Relaxed structures: R-3 MgTiO3(01-12) on F-43m GaP(110)

3 cells of MgTiO3(01-12) on 4 of GaP(110), with [01-1-1] along [001]; the film is strained by +1.6% and −0.2% in the plane and −0.4% along its normal. The learned potential PET-MAD placed the film on the substrate, for up to three pairs of terminations. DFT then relaxed up to 6 Å on each side of the interface, with the rest of the substrate held and the rest of the film rigid, and the same atoms of each slab alone.

The interface (40 Ga, 30 Mg, 90 O, 40 P and 30 Ti atoms), relaxed in r2SCAN+rVV10:
230
Lattice="0 5.4344 0 -15.3709 0 0 0 0 50.4" pbc="T T F"
P -11.534 1.202 6.856
P -7.692 1.202 6.856
P -3.849 1.202 6.856
P -0.006 1.202 6.856
Ga -13.455 2.338 7.456
Ga -9.613 2.338 7.456
Ga -5.77 2.338 7.456
Ga -1.927 2.338 7.456
Ga -11.529 0.001 8.906
Ga -7.686 0.001 8.906
Ga -3.843 0.001 8.906
Ga -0.001 0.001 8.906
P -13.452 4.078 8.992
P -9.609 4.078 8.992
P -5.766 4.078 8.992
P -1.924 4.078 8.992
P -11.529 1.336 10.883
P -7.686 1.336 10.883
P -3.843 1.336 10.883
P -0.001 1.336 10.883
Ga -13.448 2.704 10.92
Ga -9.606 2.704 10.92
Ga -5.763 2.704 10.92
Ga -1.92 2.704 10.92
Ga -11.528 0 12.819
Ga -7.685 0 12.819
Ga -3.843 0 12.819
Ga 0 0 12.819
P -13.45 4.076 12.819
P -9.607 4.076 12.819
P -5.764 4.076 12.819
P -1.921 4.076 12.819
P -11.528 1.359 14.74
P -7.685 1.359 14.74
P -3.843 1.359 14.74
P 0 1.359 14.74
Ga -13.45 2.717 14.74
Ga -9.607 2.717 14.74
Ga -5.764 2.717 14.74
Ga -1.921 2.717 14.74
Ga -11.528 0 16.662
Ga -7.685 0 16.662
Ga -3.843 0 16.662
Ga 0 0 16.662
P -13.45 4.076 16.662
P -9.607 4.076 16.662
P -5.764 4.076 16.662
P -1.921 4.076 16.662
P -11.528 1.359 18.583
P -7.685 1.359 18.583
P -3.843 1.359 18.583
P 0 1.359 18.583
Ga -13.45 2.717 18.583
Ga -9.607 2.717 18.583
Ga -5.764 2.717 18.583
Ga -1.921 2.717 18.583
Ga -11.561 5.393 20.449
Ga -7.671 5.386 20.431
P -13.472 4.044 20.535
P -9.63 4.067 20.467
P -5.724 4.095 20.476
Ga -0.019 0.022 20.562
Ga -3.806 0.053 20.573
P -1.916 4.065 20.552
P -7.681 1.425 22.262
Ga -9.64 2.646 22.332
P -11.542 1.261 22.411
Ga -5.735 2.751 22.399
P -3.829 1.419 22.542
Ga -13.457 2.664 22.47
P -0.014 1.355 22.552
Ga -1.916 2.815 22.59
Ga -7.739 5.132 23.709
Ga -11.451 4.915 23.908
P -9.479 3.806 24.349
P -5.878 4.049 24.324
Ga -15.233 5.318 24.426
Ga -3.957 5.391 24.426
P -13.397 3.809 24.54
P -1.979 4.12 24.544
O -14.924 0.65 26.192
O -4.363 0.625 26.227
O -9.677 0.558 26.555
O -10.677 3.15 26.809
O -0.256 3.23 26.822
Ti -14.155 2.269 26.935
O -5.314 3.205 26.86
Mg -6.18 5.045 26.876
Ti -9.14 2.227 26.968
Mg -1.19 5.02 26.989
Ti -3.847 2.233 27.14
Mg -11.387 5.013 27.052
O -7.289 1.154 27.605
O -7.841 3.703 27.563
O -12.507 1.131 27.663
O -13.017 3.702 27.706
O -2.71 3.704 27.715
O -2.168 1.157 27.757
Ti -6.453 2.617 28.368
Mg -8.828 5.263 28.423
Ti -11.565 2.557 28.459
Ti -1.215 2.587 28.482
Mg -13.976 5.25 28.541
Mg -3.712 5.217 28.56
O -14.846 1.761 28.728
O -4.597 1.733 28.766
O -9.745 1.874 28.784
O -0.469 4.545 28.949
O -10.723 4.561 28.945
O -5.607 4.582 28.91
O -12.152 2.715 30.22
O -7.009 2.724 30.162
O -1.874 2.708 30.219
O -8.006 5.408 30.311
O -13.121 5.414 30.351
O -2.867 5.408 30.358
Mg -13.994 1.92 30.632
Mg -8.866 1.928 30.62
Mg -3.75 1.917 30.639
Ti -11.412 4.655 30.638
Ti -6.308 4.655 30.605
Ti -1.171 4.654 30.653
O -10.42 0.618 31.367
O -5.301 0.611 31.361
O -0.173 0.619 31.363
O -14.996 3.501 31.448
O -4.744 3.504 31.433
O -9.875 3.505 31.452
Mg -11.428 2.182 32.174
Mg -6.305 2.182 32.174
Mg -1.181 2.182 32.174
Ti -13.983 4.895 32.171
Ti -8.859 4.895 32.171
Ti -3.735 4.895 32.171
O -12.297 4.128 32.468
O -7.174 4.128 32.468
O -2.05 4.128 32.468
O -13.295 1.396 32.577
O -8.171 1.396 32.577
O -3.047 1.396 32.577
O -14.67 5.037 33.903
O -9.546 5.037 33.903
O -4.423 5.037 33.903
O -10.547 2.306 34.012
O -5.424 2.306 34.012
O -0.3 2.306 34.012
Ti -13.985 1.538 34.309
Ti -8.862 1.538 34.309
Ti -3.738 1.538 34.309
Mg -11.415 4.254 34.307
Mg -6.292 4.254 34.307
Mg -1.168 4.254 34.307
O -12.983 2.94 35.034
O -7.859 2.94 35.034
O -2.736 2.94 35.034
O -12.425 0.391 35.122
O -7.301 0.391 35.122
O -2.177 0.391 35.122
Ti -11.421 1.793 35.847
Ti -6.297 1.793 35.847
Ti -1.173 1.793 35.847
Mg -13.99 4.513 35.85
Mg -8.867 4.513 35.85
Mg -3.743 4.513 35.85
O -14.859 1.025 36.144
O -9.736 1.025 36.144
O -4.612 1.025 36.144
O -10.733 3.728 36.253
O -5.609 3.728 36.253
O -0.486 3.728 36.253
O -12.108 1.934 37.579
O -6.984 1.934 37.579
O -1.861 1.934 37.579
O -13.109 4.637 37.688
O -7.986 4.637 37.688
O -2.862 4.637 37.688
Mg -13.977 1.151 37.983
Mg -8.854 1.151 37.983
Mg -3.73 1.151 37.983
Ti -11.424 3.87 37.985
Ti -6.3 3.87 37.985
Ti -1.176 3.87 37.985
O -10.421 5.272 38.711
O -5.297 5.272 38.711
O -0.174 5.272 38.711
O -14.985 2.719 38.783
O -9.862 2.719 38.783
O -4.738 2.719 38.783
Mg -11.421 1.421 39.502
Mg -6.298 1.421 39.502
Mg -1.174 1.421 39.502
Ti -13.989 4.109 39.517
Ti -8.865 4.109 39.517
Ti -3.742 4.109 39.517
O -12.287 3.364 39.822
O -7.163 3.364 39.822
O -2.04 3.364 39.822
O -13.26 0.61 39.959
O -8.136 0.61 39.959
O -3.013 0.61 39.959
O -14.699 4.224 41.209
O -9.576 4.224 41.209
O -4.452 4.224 41.209
O -10.554 1.455 41.324
O -5.43 1.455 41.324
O -0.306 1.455 41.324
Ti -13.87 0.714 41.713
Ti -8.746 0.714 41.713
Ti -3.622 0.714 41.713
Mg -11.476 3.568 41.693
Mg -6.353 3.568 41.693
Mg -1.229 3.568 41.693
O -13.014 2.188 42.438
O -7.89 2.188 42.438
O -2.766 2.188 42.438
O -12.506 5.065 42.583
O -7.382 5.065 42.583
O -2.258 5.065 42.583
Ti -11.218 1.178 43.034
Ti -6.094 1.178 43.034
Ti -0.971 1.178 43.034
Mg -14.117 3.744 43.135
Mg -8.993 3.744 43.135
Mg -3.869 3.744 43.135
O -14.916 0.166 43.439
O -9.793 0.166 43.439
O -4.669 0.166 43.439
O -10.691 2.811 43.56
O -5.567 2.811 43.56
O -0.444 2.811 43.56

The strained slab of R-3 MgTiO3(01-12) alone (30 Mg, 90 O and 30 Ti atoms), relaxed in r2SCAN+rVV10:
150
Lattice="0 5.4344 0 -15.3709 0 0 0 0 30.24" pbc="T T F"
O -14.7 0.502 6.639
O -9.577 0.502 6.639
O -4.453 0.502 6.639
O -10.501 3.152 6.751
O -5.377 3.152 6.751
O -0.253 3.152 6.751
Mg -11.287 5.01 7.053
Mg -6.163 5.01 7.053
Mg -1.039 5.011 7.053
Ti -14.196 2.146 7.162
Ti -9.072 2.146 7.162
Ti -3.948 2.146 7.162
O -12.911 3.688 7.607
O -7.788 3.688 7.607
O -2.664 3.688 7.607
O -12.394 1.128 7.766
O -7.27 1.128 7.766
O -2.147 1.128 7.765
Ti -11.545 2.604 8.476
Ti -6.421 2.604 8.476
Ti -1.297 2.604 8.476
Mg -13.93 5.184 8.498
Mg -8.806 5.184 8.498
Mg -3.683 5.184 8.498
O -14.857 1.871 8.875
O -9.734 1.871 8.875
O -4.61 1.87 8.875
O -10.7 4.533 8.983
O -5.576 4.533 8.983
O -0.453 4.533 8.983
O -12.15 2.713 10.232
O -7.027 2.713 10.232
O -1.903 2.713 10.232
O -13.124 5.389 10.369
O -8.001 5.389 10.369
O -2.877 5.389 10.369
Mg -13.99 1.91 10.695
Mg -8.866 1.91 10.695
Mg -3.742 1.91 10.695
Ti -11.419 4.65 10.675
Ti -6.295 4.65 10.675
Ti -1.171 4.65 10.675
O -10.424 0.607 11.41
O -5.3 0.607 11.41
O -0.177 0.607 11.41
O -15.003 3.494 11.499
O -9.879 3.494 11.499
O -4.755 3.494 11.499
Mg -11.428 2.169 12.213
Mg -6.304 2.169 12.213
Mg -1.181 2.169 12.213
Ti -13.982 4.883 12.21
Ti -8.859 4.883 12.21
Ti -3.735 4.883 12.21
O -12.297 4.116 12.507
O -7.174 4.116 12.507
O -2.05 4.116 12.507
O -13.294 1.384 12.616
O -8.171 1.384 12.616
O -3.047 1.384 12.616
O -14.67 5.024 13.942
O -9.546 5.024 13.942
O -4.422 5.024 13.942
O -10.547 2.293 14.051
O -5.424 2.293 14.051
O -0.3 2.293 14.051
Ti -13.985 1.526 14.348
Ti -8.861 1.526 14.348
Ti -3.738 1.526 14.348
Mg -11.415 4.241 14.346
Mg -6.292 4.241 14.346
Mg -1.168 4.241 14.346
O -12.983 2.928 15.074
O -7.859 2.928 15.074
O -2.735 2.928 15.074
O -12.424 0.379 15.161
O -7.301 0.379 15.161
O -2.177 0.379 15.161
Ti -11.421 1.78 15.887
Ti -6.297 1.78 15.887
Ti -1.173 1.78 15.887
Mg -13.99 4.501 15.889
Mg -8.866 4.501 15.889
Mg -3.743 4.501 15.889
O -14.859 1.013 16.184
O -9.736 1.013 16.184
O -4.612 1.013 16.184
O -10.733 3.716 16.292
O -5.609 3.716 16.292
O -0.485 3.716 16.292
O -12.108 1.921 17.619
O -6.984 1.921 17.619
O -1.861 1.921 17.619
O -13.109 4.625 17.727
O -7.985 4.625 17.727
O -2.862 4.625 17.727
Mg -13.977 1.139 18.023
Mg -8.854 1.139 18.023
Mg -3.73 1.139 18.023
Ti -11.423 3.858 18.024
Ti -6.3 3.858 18.024
Ti -1.176 3.858 18.024
O -14.985 2.707 18.822
O -9.861 2.707 18.822
O -4.738 2.707 18.822
O -10.421 5.259 18.75
O -5.297 5.259 18.75
O -0.173 5.259 18.75
Mg -11.421 1.409 19.542
Mg -6.297 1.409 19.542
Mg -1.174 1.409 19.542
Ti -13.989 4.097 19.557
Ti -8.865 4.097 19.557
Ti -3.742 4.097 19.557
O -12.287 3.351 19.862
O -7.163 3.351 19.862
O -2.039 3.351 19.862
O -13.26 0.598 19.998
O -8.136 0.598 19.998
O -3.012 0.598 19.998
O -14.699 4.211 21.248
O -9.575 4.211 21.248
O -4.452 4.211 21.248
O -10.553 1.443 21.363
O -5.43 1.443 21.363
O -0.306 1.443 21.363
Mg -11.476 3.556 21.732
Mg -6.353 3.556 21.732
Mg -1.229 3.556 21.732
Ti -13.869 0.702 21.752
Ti -8.746 0.702 21.752
Ti -3.622 0.702 21.752
O -13.013 2.175 22.477
O -7.89 2.175 22.477
O -2.766 2.175 22.477
O -12.506 5.053 22.623
O -7.382 5.053 22.623
O -2.258 5.053 22.623
Ti -11.218 1.166 23.074
Ti -6.094 1.166 23.074
Ti -0.97 1.166 23.074
Mg -14.117 3.732 23.174
Mg -8.993 3.732 23.174
Mg -3.869 3.732 23.174
O -14.916 0.154 23.478
O -9.792 0.154 23.478
O -4.669 0.154 23.478
O -10.691 2.798 23.599
O -5.567 2.798 23.599
O -0.444 2.798 23.599
